Relaxed surfaces of Sr3Ti2O7 (I4/mmm)

Miller indices refer to the conventional cell with roughly a = 3.9 Å, c = 20.4 Å. A slab's termination, or an adsorbate's site, needn't be the most stable one. Unless it was free, the lattice is the bulk crystal's, which may come from another functional.

A (001) slab with H2O added as an adsorbate (H2O15Sr6Ti4), relaxed in r2SCAN with the first 14 atoms held:
27
Lattice="3.9026 3.9026 0 -3.9026 3.9026 0 0 0 23.2752" pbc="T T F"
O 0 0 6.467
O 0 3.903 6.467
Sr -1.951 1.951 6.667
Sr 1.951 1.951 6.667
Ti 0 0 8.383
O 0 1.951 8.418
O -1.951 3.903 8.418
Ti 0 3.903 8.383
O 1.951 3.903 8.418
O 0 5.854 8.418
O 0 0 10.388
Sr -1.951 1.951 10.388
Sr 1.951 1.951 10.388
O 0 3.903 10.388
O -0.031 1.955 12.35
O 1.95 3.878 12.292
O 0.03 5.858 12.35
Ti -3.899 3.903 12.374
O -1.952 3.94 12.417
Ti -0.006 3.903 12.377
Sr 1.95 2.064 14.154
Sr 1.95 5.748 14.154
O 0.118 3.907 14.304
O 3.779 3.907 14.302
H -2.803 3.906 15.381
H -1.128 3.906 15.398
O -1.969 3.904 15.949

A (001) slab with H2O added as an adsorbate (H2O15Sr6Ti4), relaxed in r2SCAN with the first 14 atoms held:
27
Lattice="3.9026 3.9026 0 -3.9026 3.9026 0 0 0 23.2752" pbc="T T F"
O 0 0 6.467
O 0 3.903 6.467
Sr -1.951 1.951 6.667
Sr 1.951 1.951 6.667
Ti 0 0 8.383
O 0 1.951 8.418
O -1.951 3.903 8.418
Ti 0 3.903 8.383
O 1.951 3.903 8.418
O 0 5.854 8.418
O 0 0 10.388
Sr -1.951 1.951 10.388
Sr 1.951 1.951 10.388
O 0 3.903 10.388
O 0.094 5.869 12.228
Ti -0.006 7.759 12.282
O 1.971 3.802 12.369
Ti -0.007 3.924 12.445
O -1.972 3.978 12.376
O -0.081 1.913 12.491
Sr -1.932 1.949 14.253
Sr 1.897 1.951 14.254
O 0.003 4.119 14.251
O -0.006 7.419 14.402
H -0.016 0.293 15.149
O -0.021 1.625 15.916
H -0.001 1.603 16.872
